Relaxed structures: amorphous SiO2/HfO2 with an oxide layer of 75% Ga and 25% Mg

Each slab has the added oxide between SiO2 below and HfO2 above. Learned potentials melted, quenched and relaxed it. DFT then relaxed only its middle, for up to 12 steps.

A slab (Ga6Hf24Mg2O107Si24), relaxed in r2SCAN:
163
Lattice="10.5 0 0 0 10.5 0 0 0 28" pbc="T T F"
O 4.413 2.258 5.074
O 3.94 5.146 5.124
O 2.058 3.404 5.263
O 4.41 7.723 5.378
O 2.868 0.084 5.535
O 1.858 6.798 5.533
O 5.436 10.142 5.465
Si 3.628 3.621 5.608
O 9.622 7.086 5.582
O 7.02 7.79 5.74
Si 4.308 0.776 5.823
O 0.536 1.276 5.772
Si 3.434 6.524 5.86
Si 5.616 8.594 6.029
O 0.703 9.109 5.953
O 10.113 3.799 6.104
Si 0.883 2.815 6.192
O 7.891 5.193 6.213
Si 0.564 7.515 6.21
Si 8.194 6.815 6.334
Si 1.424 10.497 6.271
O 8.135 2.381 6.925
Si 8.693 3.921 6.877
O 3.928 3.719 7.197
O 4.317 1.161 7.414
O 3.536 6.479 7.47
O 5.439 8.671 7.646
O 1.507 2.741 7.708
O 0.491 7.145 7.806
O 1.609 0.13 7.893
O 6.822 0.281 7.943
O 8.406 7.182 7.914
Si 7.302 1.797 8.209
Si 4.563 2.6 8.151
O 6.127 2.892 8.249
O 8.848 4.271 8.438
Si 1.221 1.483 8.695
Si 6.03 9.64 8.796
Si 9.74 7.282 8.853
Si 3.449 6.281 9.057
O 10.209 1.58 9.21
O 4.66 5.312 9.542
O 3.893 2.776 9.587
O 3.209 7.874 9.628
O 4.865 10.292 9.615
O 7.86 1.951 9.724
O 1.99 5.882 9.762
O 0.288 8.143 9.905
O 6.984 8.875 9.908
Si 8.587 4.837 9.955
O 9.257 6.297 10.013
O 1.959 1.307 10.144
Si 1.689 7.42 10.343
Si 9.183 1.337 10.434
O 7.042 4.953 10.409
O 9.006 10.25 10.613
Mg 3.769 9.44 10.844
Si 3.111 2.176 10.856
Si 5.508 4.715 10.87
O 9.494 4.095 11.059
Si 7.626 9.645 11.187
O 5.66 3.12 11.522
O 4.048 1.061 11.631
O 6.668 0.399 11.711
O 2.703 3.304 11.88
O 2.097 7.738 11.853
Si 5.578 1.579 12.044
O 9.338 1.844 11.969
O 4.795 5.623 11.984
O 8.009 8.634 12.375
Si 9.489 3.383 12.527
O 4.542 8.741 12.528
Hf 3.669 6.91 13.019
O 0.292 3.484 13.438
O 8.269 3.986 13.434
Ga 2.054 3.796 13.488
O 10.165 7.31 13.613
O 5.446 1.323 13.676
Si 8.766 8.1 13.705
O 2.177 5.627 13.785
Ga 4.935 9.926 13.807
O 7.734 6.96 14.321
O 4.89 6.397 14.461
Ga 8.417 5.242 14.706
O 3.462 0.051 14.754
O 2.706 7.999 14.81
O 9.001 9.297 14.78
O 2.973 3.228 15.015
Hf 1.038 6.805 14.983
O 6.154 9.177 14.972
Hf 4.338 1.842 15.447
O 9.981 5.376 15.685
Hf 6.055 7.084 15.722
O 6.161 2.577 15.934
Ga 7.635 9.645 15.916
O 7.289 5.41 16.238
Hf 2.96 9.291 16.371
O 0.813 8.304 16.531
Mg 2.849 4.396 16.818
O 1.65 5.951 16.812
O 4.682 8.144 16.884
O 8.605 0.231 17.023
O 4.328 0.411 16.971
O 1.274 0.234 17.06
O 4.75 5.551 17.067
O 7.544 8.121 17.074
Hf 6.155 4.044 17.201
Ga 10.207 9.692 17.219
Ga 10.122 4.415 17.263
O 4.128 3.009 17.416
O 8.682 3.308 17.586
O 1.13 3.396 17.637
Hf 1.212 7.15 18.376
O 2.771 8.366 18.381
Hf 1.234 1.63 18.494
Hf 8.095 1.651 18.512
Hf 4.429 6.95 18.5
Hf 4.8 1.505 18.577
Hf 8.296 7.091 18.555
O 9.891 8.408 18.613
O 9.874 5.755 18.705
O 6.408 2.91 18.804
O 6.488 0.41 19.014
O 9.957 0.88 19.049
O 6.458 6.187 18.985
O 2.942 0.866 19.128
O 2.852 5.846 19.075
O 1.178 1.826 20.669
O 4.68 1.824 20.667
O 8.18 1.824 20.667
O 1.179 7.077 20.677
O 4.678 7.075 20.672
O 8.184 7.073 20.675
O 4.68 4.55 20.868
O 8.182 4.548 20.867
O 1.181 4.551 20.869
O 1.181 9.799 20.866
O 4.681 9.798 20.864
O 8.185 9.797 20.867
Hf 2.931 0.413 21.152
Hf 6.434 0.411 21.151
Hf 9.932 0.413 21.154
Hf 2.93 5.665 21.16
Hf 6.432 5.662 21.158
Hf 9.931 5.665 21.161
Hf 1.18 3.077 22.255
Hf 4.68 3.075 22.253
Hf 8.181 3.075 22.253
Hf 1.181 8.329 22.259
Hf 4.682 8.328 22.256
Hf 8.183 8.327 22.258
O 2.933 1.782 22.623
O 6.431 1.783 22.621
O 9.928 1.781 22.626
O 2.937 7.033 22.632
O 6.429 7.034 22.626
O 9.929 7.032 22.635
O 2.93 4.223 22.683
O 6.431 4.223 22.681
O 9.931 4.222 22.683
O 2.93 9.475 22.679
O 6.433 9.475 22.678
O 9.934 9.474 22.682

A slab (Ga6Hf24Mg2O107Si24), relaxed in r2SCAN:
163
Lattice="10.5 0 0 0 10.5 0 0 0 28" pbc="T T F"
O 0.461 9.756 5.054
O 0.655 1.933 5.16
O 9.621 7.134 5.249
O 3.019 0.403 5.487
O 9.746 4.379 5.553
Si 1.363 0.512 5.664
Si 9.87 8.713 5.748
O 8.379 9.39 5.738
Si 10.28 2.947 6.144
Si 9.252 5.818 6.197
O 5.738 10.232 6.167
Si 4.124 10.233 6.545
O 7.651 5.815 6.603
O 3.642 8.702 6.605
O 8.962 2.128 6.683
O 4.944 6.432 6.681
Si 7.14 9.61 6.795
O 2.16 6.698 7.144
O 0.056 8.493 7.201
O 1.25 0.537 7.28
Si 3.674 7.267 7.316
Si 6.43 6.566 7.395
O 0.745 3.134 7.46
O 6.796 8.162 7.458
O 10.139 5.967 7.554
Si 0.728 7.141 7.796
O 7.773 0.113 7.908
O 4.055 0.388 8.038
Si 8.644 1.46 8.134
Si 0.999 1.764 8.317
O 6.143 5.999 8.917
O 3.961 7.389 8.911
O 10.06 1.338 8.957
O 7.745 2.28 9.211
O 2.26 1.943 9.27
Si 3.408 0.787 9.449
O 0.946 7.344 9.37
Si 5.239 7.033 9.884
O 6.078 8.421 10.144
O 2.685 10.077 10.203
O 4.605 1.418 10.325
Si 7.588 1.879 10.77
Si 0.942 7.071 10.95
O 7.179 0.329 11.009
O 3.611 3.681 11.094
O 1.746 5.646 11.235
O 6.431 2.928 11.326
O 4.718 6.378 11.262
Si 4.8 2.608 11.379
Si 6.636 9.309 11.389
O 0.5 0.431 11.523
O 9.945 6.889 11.468
O 8.959 2.313 11.624
Si 1.889 9.985 11.639
O 1.579 8.361 11.709
O 1.111 3.037 11.904
Si 2.253 4.216 11.861
O 7.942 8.559 11.992
O 7.648 5.846 12.117
Si 10.488 1.824 12.186
Si 8.58 7.099 12.307
O 5.389 9.366 12.41
Ga 3.891 6.404 12.837
O 2.715 0.036 12.854
O 4.636 2.188 12.927
Mg 8.138 4.201 12.922
O 2.959 4.803 13.277
O 9.958 4.386 13.656
O 10.164 1.566 13.776
O 9.102 7.251 13.921
O 3.933 7.853 13.871
Si 5.165 9.252 14.043
Si 5.564 1.814 14.21
O 6.06 0.314 14.29
O 6.73 3.021 14.309
O 1.388 6.913 14.364
Mg 2.62 0.873 14.576
Ga 10.383 5.967 14.558
O 6.315 8.282 14.646
O 1.883 2.739 14.691
O 7.581 5.383 14.893
Ga 0.141 3.268 14.992
Ga 3.34 3.76 15.047
O 4.911 4.931 15.015
O 1.232 9.997 15.123
O 4.017 9.793 15.234
Si 6.434 4.355 15.271
O 4.448 2.075 15.372
Hf 2.385 8.212 15.359
Hf 9.987 0.256 15.493
Hf 7.787 7.42 15.53
O 8.404 9.621 15.925
O 0.007 4.878 16.093
O 9.904 2.134 16.305
O 3.376 6.943 16.735
O 6.31 4.028 16.848
O 3.135 4.158 16.86
O 9.375 7.083 16.883
Hf 4.668 0.385 17.025
O 6.55 1.377 17.006
O 6.426 6.687 16.951
O 2.719 1.299 17.066
O 1.27 8.336 17.073
Hf 4.702 5.457 17.311
O 10.286 0.018 17.562
O 5.997 9.407 17.635
Ga 7.632 10.407 17.553
Hf 9.912 5.262 17.997
O 3.448 9.545 18.014
Ga 1.702 10.406 17.993
O 8.592 3.731 18.341
Hf 9.966 2.146 18.417
O 0.821 3.737 18.412
Hf 6.498 2.785 18.497
Hf 2.855 2.865 18.461
Hf 2.7 7.773 18.537
Hf 10.109 8.32 18.515
Hf 6.663 7.743 18.625
O 8.243 9.074 18.721
O 4.705 1.49 18.841
O 4.719 4.02 18.804
O 0.911 6.513 18.936
O 8.119 1.276 18.968
O 4.682 6.782 18.975
O 1.313 1.406 19.102
O 8.316 6.481 19.066
O 1.243 9.155 19.35
O 2.936 2.508 20.665
O 6.438 2.51 20.665
O 9.939 2.507 20.668
O 2.939 7.759 20.663
O 6.442 7.76 20.662
O 9.942 7.76 20.661
O 2.939 5.232 20.861
O 6.437 5.232 20.86
O 9.936 5.232 20.862
O 2.938 10.482 20.858
O 6.441 10.484 20.859
O 9.938 10.48 20.861
Hf 1.188 1.096 21.149
Hf 4.689 1.096 21.147
Hf 1.188 6.346 21.145
Hf 4.688 6.347 21.146
Hf 8.186 6.346 21.148
Hf 8.19 1.097 21.151
Hf 2.938 3.759 22.25
Hf 6.436 3.759 22.25
Hf 2.938 9.01 22.247
Hf 6.439 9.01 22.247
Hf 9.938 9.007 22.249
Hf 9.937 3.76 22.252
O 1.188 2.464 22.622
O 4.688 2.463 22.62
O 8.19 2.465 22.622
O 1.188 7.714 22.616
O 4.691 7.715 22.618
O 8.189 7.714 22.619
O 1.188 4.905 22.673
O 4.688 4.905 22.674
O 8.184 4.905 22.676
O 1.189 10.155 22.675
O 4.688 10.156 22.672
O 8.188 10.156 22.677

A slab (Ga6Hf24Mg2O107Si24), relaxed in r2SCAN:
163
Lattice="10.5 0 0 0 10.5 0 0 0 29" pbc="T T F"
O 3.448 8.718 5.387
O 0.634 7.739 5.542
O 6.03 9.548 5.517
O 8.596 8.468 5.875
O 4.009 0.845 5.983
O 7.993 0.663 6.148
Si 2.166 7.961 6.113
Si 4.506 9.771 6.098
O 9.42 3.087 6.267
O 2.666 6.396 6.339
Si 7.485 9.611 6.29
O 9.349 5.873 6.358
Si 9.773 7.464 6.431
O 10.472 0.589 6.533
O 3.148 3.468 6.451
Si 9.185 1.55 6.826
Si 3.411 1.947 7.046
Si 2.521 4.906 7.047
Si 9.834 4.478 7.072
O 0.948 4.583 7.221
O 1.863 9.152 7.227
Si 1.078 0.036 7.589
O 2.069 1.305 7.704
O 4.611 9.432 7.696
O 7.209 9.273 7.852
O 10.144 7.732 8.008
O 4.399 2.02 8.343
O 8.902 1.745 8.427
O 3.348 5.159 8.404
O 9.188 4.302 8.561
Si 5.838 8.989 8.65
O 0.243 10.16 8.928
O 5.655 7.423 9.039
Si 10.283 8.652 9.347
Si 9.079 2.965 9.497
O 5.923 9.92 9.947
Si 4.067 1.991 9.951
Si 3.21 4.901 9.996
O 3.133 3.299 10.211
O 0.964 7.972 10.244
O 10.441 2.635 10.332
O 8.91 8.538 10.252
O 3.597 0.467 10.457
O 1.795 5.481 10.523
O 7.893 3.17 10.568
Si 5.352 7.092 10.594
O 4.46 5.738 10.701
O 5.252 2.281 11.021
O 9.699 6.221 11.041
Si 0.801 6.596 11.093
Si 4.75 9.934 11.061
O 4.415 8.323 11.229
O 6.85 7.132 11.308
Si 8.519 7.365 11.335
Si 0.096 2.417 11.935
Si 7.848 3.493 12.204
O 0.094 0.836 12.346
O 5.415 0.052 12.396
Si 5.519 1.691 12.516
O 1.497 2.978 12.478
O 7.277 4.912 12.557
O 9.393 3.215 12.674
O 1.265 6.893 12.656
O 6.941 2.294 12.919
O 8.73 7.7 12.907
O 3.36 4.746 13.239
Ga 3.126 6.494 13.465
Mg 6.739 6.458 13.547
O 4.4 1.946 13.695
Ga 10.373 7.708 13.785
Si 0.005 0.389 13.914
Hf 2.7 3.112 13.96
O 4.835 7.08 13.975
O 0.477 9.361 14.136
O 8.984 0.596 14.364
O 0.98 1.472 14.784
O 2.453 7.225 15.04
O 7.898 4.209 15.108
O 10.149 6.406 15.14
O 7.349 6.963 15.39
O 4.181 9.633 15.44
O 5.175 3.81 15.624
O 1.961 4.346 15.603
Ga 4.233 7.79 15.63
Hf 4.741 0.87 15.898
O 6.78 1.813 15.948
Si 6.729 3.476 15.931
Ga 8.297 0.617 15.985
Ga 1.317 6.107 15.964
O 3.164 2.156 16.079
O 7.463 9.534 16.307
Hf 8.67 5.566 16.351
Si 7.138 8.008 16.638
Hf 1.105 2.022 16.736
Hf 3.678 4.225 16.866
O 3.882 6.202 17.037
O 9.659 1.292 17.097
O 5.572 7.925 17.147
O 9.941 4.269 17.251
O 7.013 4.241 17.369
O 0.951 6.772 17.585
O 1.636 0.455 17.731
O 5.141 0.481 17.763
O 8.029 7.162 17.752
O 1.928 3.474 18.115
O 4.581 3.719 18.592
Ga 9.291 1.034 18.937
Hf 4.547 7.102 18.873
O 8.096 10.222 18.969
O 8.259 2.579 19.13
O 3.069 8.527 19.112
Hf 9.845 3.929 19.181
Hf 6.635 3.778 19.345
Hf 6.244 0.096 19.355
Hf 1.454 7.11 19.396
Hf 2.159 10.349 19.486
O 8.307 5.064 19.611
O 3.085 5.839 19.56
Mg 7.597 6.863 19.714
O 0.165 1.93 19.845
Hf 2.951 3.513 19.793
O 5.805 5.741 19.83
O 3.075 1.607 19.934
O 5.673 8.72 19.89
O 0.622 8.985 19.934
O 5.85 1.961 20.038
O 0.447 5.408 20.012
O 1.707 0.174 21.591
O 6.957 0.169 21.593
O 1.705 3.683 21.592
O 6.955 3.673 21.593
O 1.707 7.171 21.587
O 6.956 7.175 21.59
O 4.431 0.171 21.784
O 9.683 0.178 21.786
O 4.43 3.672 21.786
O 9.678 3.677 21.784
O 4.431 7.172 21.783
O 9.681 7.175 21.78
Hf 0.295 1.928 22.076
Hf 5.546 1.922 22.077
Hf 0.298 5.426 22.074
Hf 5.546 5.424 22.076
Hf 0.298 8.924 22.071
Hf 5.55 8.922 22.076
Hf 2.963 0.171 23.174
Hf 8.213 0.172 23.175
Hf 2.961 3.674 23.175
Hf 8.212 3.675 23.176
Hf 2.962 7.172 23.172
Hf 8.215 7.173 23.174
O 1.669 1.93 23.546
O 6.918 1.923 23.546
O 1.67 5.43 23.549
O 6.921 5.427 23.546
O 1.671 8.923 23.543
O 6.921 8.924 23.55
O 4.109 1.921 23.599
O 9.359 1.925 23.602
O 4.112 5.423 23.6
O 9.362 5.425 23.599
O 4.111 8.922 23.6
O 9.363 8.923 23.596

A slab (Ga6Hf24Mg2O107Si24), relaxed in r2SCAN:
163
Lattice="10.5 0 0 0 10.5 0 0 0 28" pbc="T T F"
O 0.962 0.732 5.108
O 6.463 9.793 5.054
O 8.982 10.395 5.115
O 3.79 0.089 5.336
O 8.366 7.775 5.292
O 9.45 2.54 5.356
O 7.145 3.904 5.435
Si 7.912 9.303 5.633
Si 9.97 1.032 5.715
O 9.337 5.275 5.665
O 4.889 5.607 5.738
O 4.597 8.189 5.782
Si 5.062 9.721 5.892
Si 2.286 0.317 5.972
O 4.737 3.018 5.978
Si 8.681 3.822 6.003
Si 5.747 4.28 6.17
Si 9.066 6.73 6.347
Si 4.341 6.861 6.643
O 0.046 7.358 6.677
O 1.889 9.407 6.683
O 2.49 1.681 6.845
O 2.732 6.909 6.989
Si 3.699 2.698 7.168
Si 1.471 7.931 7.241
O 9.979 0.842 7.331
O 7.829 9.237 7.267
O 5.452 10.163 7.431
O 8.748 3.639 7.623
O 8.011 6.479 7.607
O 3.157 4.156 7.708
O 6.177 4.528 7.721
O 5.326 6.929 7.953
O 0.675 4.201 8.347
Si 6.609 5.971 8.327
Si 6.807 9.943 8.321
O 4.516 2.015 8.387
O 7.632 0.766 8.786
Si 9.28 0.854 8.786
O 1.135 8.157 8.838
Si 9.747 3.719 8.937
Si 2.12 4.076 9.017
O 9.669 2.219 9.532
O 6.685 8.905 9.54
O 9.948 10.142 9.576
O 2.475 2.628 9.714
O 9.144 7.697 9.718
Si 10.455 8.637 9.85
Si 4.059 2.314 9.923
O 6.932 6.263 9.878
Si 7.609 7.717 10.192
O 9.721 4.638 10.297
O 1.921 5.029 10.321
O 4.747 3.636 10.596
O 4.313 1.076 10.934
Si 0.583 4.691 11.276
O 0.389 8.63 11.395
O 2.728 9.602 11.657
O 7.55 8.073 11.755
O 0.7 3.231 11.979
Si 5.059 4.055 12.15
Si 3.989 10.469 12.062
O 5.301 9.543 12.213
O 0.475 5.86 12.33
O 5.67 5.529 12.382
Si 1.32 9.382 12.477
O 6.15 2.952 12.659
Si 6.739 9.037 12.741
O 0.741 0.33 12.928
O 3.701 3.963 13.059
O 7.637 10.364 13.136
Ga 1.164 2.034 13.197
Ga 6.855 1.548 13.389
O 3.55 0.708 13.5
O 1.577 8.368 13.706
Ga 0.92 6.698 13.824
Ga 5.973 6.221 14.016
O 6.59 8.069 14.049
O 5.748 0.39 14.63
O 7.973 2.007 14.774
O 1.691 2.738 14.756
O 9.895 6.612 14.83
Hf 3.128 4.134 14.918
Si 4.233 0.881 14.976
O 7.473 5.803 14.964
O 1.647 5.531 15.239
O 4.665 5.705 15.214
Ga 8.277 7.496 15.246
O 9.169 9.235 15.332
O 4.395 2.433 15.427
Mg 7.988 3.951 15.373
Hf 7.69 0.031 15.505
O 3.705 0.133 16.355
Hf 0.071 5.967 16.63
O 6.877 8.678 16.571
O 6.696 3.818 16.852
O 9.426 4.151 16.853
O 1.104 7.803 16.927
O 0.886 0.519 16.975
O 8.807 0.674 17.046
O 6.171 0.754 17.108
O 3.818 4.247 17.077
Ga 4.87 5.944 17.094
O 9.062 7.363 17.079
O 4.043 7.65 17.158
Mg 10.245 2.207 17.326
Hf 10.305 9.36 17.254
Hf 5.248 2.603 17.41
Hf 5.12 9.378 17.389
O 6.415 6.114 18.102
O 1.311 5.679 18.261
Hf 2.267 0.611 18.448
O 1.358 2.545 18.413
Hf 7.933 4.137 18.494
Hf 2.444 7.624 18.483
Hf 7.672 7.633 18.535
Hf 7.576 0.705 18.673
Hf 2.511 4.144 18.659
O 1.26 9.376 18.844
O 3.832 2.284 18.903
O 6.431 9.385 18.946
O 9.031 9.39 18.921
O 3.739 9.533 18.914
O 9.05 2.419 18.986
O 6.542 2.49 18.964
O 3.726 5.92 19.063
O 8.868 5.872 19.078
O 2.611 0.653 20.671
O 7.864 0.659 20.657
O 2.612 4.142 20.678
O 7.864 4.154 20.657
O 2.614 7.641 20.67
O 7.866 7.652 20.654
O 5.134 0.654 20.854
O 10.389 0.655 20.866
O 5.136 4.152 20.86
O 10.389 4.153 20.869
O 5.138 7.651 20.851
O 10.392 7.655 20.861
Hf 9.273 2.405 21.149
Hf 9.275 5.905 21.145
Hf 4.021 9.401 21.148
Hf 9.276 9.404 21.146
Hf 4.017 2.402 21.156
Hf 4.019 5.901 21.155
Hf 6.605 0.655 22.239
Hf 6.608 4.155 22.242
Hf 6.607 7.654 22.237
Hf 1.357 0.65 22.257
Hf 1.355 4.149 22.262
Hf 1.356 7.65 22.255
O 2.648 2.395 22.635
O 7.895 2.408 22.614
O 2.647 5.899 22.63
O 7.896 5.908 22.609
O 2.648 9.396 22.618
O 7.895 9.405 22.607
O 0.204 2.402 22.686
O 5.456 2.404 22.676
O 0.204 5.905 22.682
O 5.457 5.908 22.676
O 0.205 9.402 22.683
O 5.456 9.404 22.669

A slab (Ga6Hf24Mg2O107Si24), relaxed in r2SCAN:
163
Lattice="10.5 0 0 0 10.5 0 0 0 29" pbc="T T F"
O 3.967 4.629 5.383
O 3.258 1.998 5.618
O 1.226 3.705 5.674
O 4.621 7.228 5.716
Si 2.859 3.557 5.978
O 6.643 5.344 6.046
Si 5.016 5.669 6.13
O 9.648 1.973 6.446
O 9.304 4.615 6.426
O 6.356 9.007 6.38
O 3.869 9.921 6.434
O 8.404 7.239 6.484
Si 4.815 8.59 6.65
O 8.76 9.915 6.607
Si 10.417 3.417 6.656
Si 8.084 5.656 6.811
Si 3.644 0.997 6.865
Si 7.81 8.662 7.012
Si 8.967 0.831 7.395
O 5.014 1.647 7.453
O 2.965 3.715 7.589
O 4.716 5.544 7.707
O 2.458 1.23 8.007
O 7.546 1.38 7.953
O 0.539 3.223 8.175
O 4.599 8.04 8.179
O 8.011 5.58 8.439
O 2.336 6.853 8.363
Si 2.073 2.758 8.541
Si 6.07 1.26 8.6
Si 3.93 6.607 8.605
O 7.625 8.585 8.645
O 9.85 0.458 8.689
O 5.637 10.237 8.969
O 10.43 6.488 9.163
O 0.984 8.976 9.255
Si 1.217 7.402 9.407
O 6.146 2.458 9.644
Si 9.053 5.808 9.684
Si 6.564 9.132 9.743
Si 0.284 10.283 9.892
O 2.277 3.037 10.101
O 6.259 5.182 10.238
O 3.931 6.244 10.192
O 9.324 4.406 10.466
O 5.966 7.852 10.534
Si 6.053 3.652 10.686
O 1.479 0.505 10.765
O 8.287 6.731 10.787
O 7.081 10.09 10.946
O 1.626 7.187 10.954
Si 6.703 6.506 11.079
O 9.694 9.917 11.077
O 4.561 3.487 11.22
O 9.295 1.986 11.332
Si 2.983 3.471 11.477
Si 2.939 6.428 11.488
Si 8.826 3.489 11.707
O 7.191 3.443 11.825
O 2.474 4.926 11.943
Si 9.407 0.598 12.136
Si 6.597 0.044 12.41
O 5.557 1.249 12.41
Ga 1.987 0.638 12.556
O 6.446 6.265 12.647
O 3.57 7.351 12.632
O 2.899 2.317 12.672
O 8.064 0.412 13.099
O 0.179 0.705 13.161
O 9.332 3.923 13.164
O 6.01 9.356 13.324
Ga 4.879 2.585 13.448
O 4.755 4.387 13.525
O 2.972 10.13 13.853
Si 5.718 5.588 13.954
Hf 4.418 8.51 14.02
O 5.127 6.829 14.794
O 6.874 4.859 14.889
Ga 10.326 0.473 15.016
Hf 8.837 4.445 15.02
O 5.689 2.139 15.072
O 10.323 9.144 15.061
O 8.961 1.696 15.347
O 9.692 6.117 15.251
O 1.354 1.23 15.537
Hf 7.24 0.892 15.665
O 2.013 6.18 15.924
Hf 0.434 7.514 15.923
Hf 2.786 0.076 16.05
O 4.514 9.268 15.993
O 4.331 4.585 16.167
O 7.671 9.621 16.279
Hf 6.065 3.724 16.71
O 8.117 3.93 16.803
Si 3.21 5.54 16.811
O 1.791 8.999 16.869
O 3.378 1.373 17.41
O 6.729 1.768 17.417
O 3.816 6.833 17.626
O 6.814 7.275 17.723
O 9.99 7.663 17.706
Hf 5.063 8.403 17.836
Hf 8.228 8.789 18.009
O 0.034 2.223 18.088
O 2.754 4.671 18.169
O 0.189 4.851 18.287
Ga 1.386 3.446 18.393
Mg 9.074 3.56 18.458
O 5.911 4.542 18.497
Ga 1.893 8.863 18.705
O 6.415 9.689 18.731
O 3.67 9.492 18.861
O 8.857 10.409 18.966
Hf 3.295 0.996 19.343
Hf 6.941 1.036 19.345
Ga 10.291 0.976 19.446
Hf 6.797 6.062 19.375
Hf 10.112 6.357 19.364
O 1.35 10.44 19.42
Mg 3.387 6.165 19.503
O 8.533 5.103 19.551
O 1.576 7.34 19.705
O 5.106 1.833 19.808
O 5.111 7.263 19.818
O 8.477 7.619 19.82
O 8.511 2.246 19.864
O 1.928 2.459 19.863
O 3.34 1.004 21.489
O 6.837 1.006 21.487
O 10.335 1.004 21.484
O 3.339 6.254 21.488
O 6.833 6.255 21.489
O 10.338 6.253 21.485
O 3.34 3.531 21.68
O 6.834 3.532 21.682
O 10.339 3.529 21.68
O 3.34 8.781 21.681
O 6.835 8.783 21.679
O 10.337 8.781 21.68
Hf 1.59 2.415 21.968
Hf 5.087 2.414 21.972
Hf 8.586 2.415 21.969
Hf 1.588 7.666 21.966
Hf 5.088 7.664 21.97
Hf 8.587 7.666 21.969
Hf 3.339 5.001 23.071
Hf 6.837 5 23.073
Hf 10.339 5.001 23.068
Hf 3.34 10.25 23.072
Hf 6.838 10.252 23.071
Hf 10.338 10.254 23.069
O 1.584 1.046 23.442
O 5.091 1.045 23.447
O 8.59 1.045 23.444
O 1.585 6.295 23.438
O 5.088 6.294 23.445
O 8.589 6.292 23.439
O 1.591 3.853 23.495
O 5.086 3.85 23.503
O 8.587 3.851 23.495
O 1.59 9.105 23.493
O 5.088 9.102 23.498
O 8.587 9.103 23.495

A slab (Ga6Hf24Mg2O107Si24), relaxed in r2SCAN:
163
Lattice="10.5 0 0 0 10.5 0 0 0 29" pbc="T T F"
O 2.502 4.258 5.303
O 5.231 5.897 5.525
O 10.445 3.09 5.721
Si 3.899 4.96 5.952
O 7.493 2.953 6.147
O 7.966 6.501 6.182
Si 1.437 3.488 6.316
O 4.702 3.563 6.28
Si 9.06 3.06 6.662
Si 6.396 6.218 6.669
O 0.376 6.528 6.695
O 3.147 6.063 6.925
O 2.119 2.193 6.98
Si 6.14 3.351 7.029
Si 9.309 6.097 7.065
O 9.16 4.525 7.306
O 5.918 7.503 7.525
O 6.425 4.864 7.606
Si 1.668 5.991 7.615
O 9.197 1.808 7.695
O 1.319 4.409 7.676
O 5.834 2.175 8.099
O 3.481 0.656 8.345
O 5.696 10.062 8.263
Si 2.323 1.757 8.533
O 9.209 6.753 8.513
Si 6.169 8.598 8.684
Si 5.029 0.92 8.763
O 7.749 8.847 8.876
O 0.892 1.212 9.054
O 1.892 6.64 9.095
Si 9.854 1.72 9.178
O 2.865 3.023 9.344
Si 8.85 7.874 9.576
O 9.732 3.127 10.004
O 9.044 0.685 10.119
O 5.6 7.958 10.071
O 10.064 8.829 10.065
O 5.206 1.09 10.362
O 4.81 4.278 10.648
O 0.039 5.51 10.576
Si 1.492 6.222 10.578
Si 3.302 3.712 10.698
O 8.42 7.106 10.96
O 2.431 5.012 11.064
Si 9.724 10.067 11.066
Si 10.128 4.072 11.261
O 1.617 7.575 11.428
Si 5.543 7.578 11.637
O 0.504 0.202 11.793
O 3.285 2.571 11.89
Ga 5.037 1.767 12.011
O 6.071 6.07 12.043
O 8.736 4.705 12.093
O 4.038 7.615 12.119
Si 5.227 4.679 12.196
O 8.729 9.595 12.248
O 0.604 3.455 12.328
Si 8.933 6.366 12.317
O 6.292 8.718 12.523
O 6.139 3.341 12.588
Si 2.605 8.053 12.623
O 2.581 9.656 12.86
O 10.401 6.418 12.98
Si 1.248 0.034 13.216
O 3.978 4.747 13.189
Si 7.765 8.777 13.241
O 5.126 0.754 13.458
O 8.139 7.208 13.476
Mg 7.74 3.807 13.562
Hf 2.396 3.474 13.685
O 1.489 1.475 13.987
O 2.149 7.267 13.95
Si 0.855 6.352 14.273
O 0.429 9.792 14.399
O 7.486 9.534 14.628
O 1.34 4.884 14.657
Hf 5.543 9.924 14.779
O 8.105 4.705 15.131
O 4.652 8.262 15.146
O 3.471 2.843 15.15
O 0.074 7.043 15.543
Ga 0.795 0.628 15.632
Ga 7.311 5.822 16.189
O 5.227 0.38 16.522
O 2.428 0.507 16.543
Ga 3.905 1.762 16.476
O 5.57 5.927 16.588
Ga 4.24 7.234 16.578
O 9.956 0.753 16.8
O 2.359 7.861 16.809
Si 0.806 7.432 16.897
O 8.195 6.419 17.689
O 4.392 2.894 17.879
O 0.293 8.687 17.86
O 0.6 6.219 17.987
O 7.468 0.925 18.094
O 4.371 8.451 18.093
O 7.58 3.855 18.198
O 3.646 5.696 18.233
O 7.532 8.942 18.183
Hf 2.431 9.736 18.154
O 0.607 3.741 18.287
Mg 5.496 4.679 18.266
Hf 9.193 10.288 18.33
Hf 9.305 4.866 18.487
Hf 5.858 10.162 18.522
Ga 2.098 4.852 18.812
O 3.855 0.382 18.899
O 1.138 0.55 19.024
O 5.891 6.295 19.543
Hf 7.507 2.343 19.589
Hf 7.538 7.47 19.572
Hf 0.479 2.248 19.712
Hf 4.233 2.192 19.739
Hf 4.076 7.186 19.721
O 9.248 1.165 19.798
Hf 0.485 7.478 19.786
O 9.296 6.264 19.944
O 5.929 1.052 20.009
O 2.287 8.697 19.986
O 2.397 3.314 20.073
O 5.728 3.567 20.123
O 9.294 3.606 20.146
O 2.107 6.181 20.144
O 9.38 8.854 20.098
O 5.829 8.786 20.168
O 0.556 2.396 21.8
O 4.053 2.396 21.8
O 7.555 2.399 21.799
O 0.557 7.647 21.802
O 4.054 7.647 21.803
O 7.558 7.648 21.802
O 0.561 4.924 21.997
O 4.06 4.923 21.996
O 7.561 4.925 21.994
O 0.559 10.172 21.996
O 4.059 10.172 21.996
O 7.56 10.174 21.993
Hf 2.309 3.808 22.286
Hf 5.81 3.81 22.284
Hf 9.31 3.81 22.284
Hf 2.309 9.059 22.288
Hf 5.809 9.06 22.285
Hf 9.309 9.06 22.286
Hf 0.56 1.145 23.384
Hf 4.06 1.145 23.384
Hf 7.56 1.146 23.382
Hf 0.562 6.395 23.386
Hf 4.062 6.393 23.386
Hf 7.561 6.394 23.385
O 2.306 2.438 23.759
O 5.807 2.439 23.755
O 9.307 2.439 23.755
O 2.312 5.247 23.811
O 5.812 5.248 23.81
O 9.311 5.248 23.809
O 2.307 7.688 23.761
O 5.807 7.689 23.758
O 9.309 7.689 23.759
O 2.31 10.497 23.81
O 5.811 10.498 23.809
O 9.309 10.498 23.809
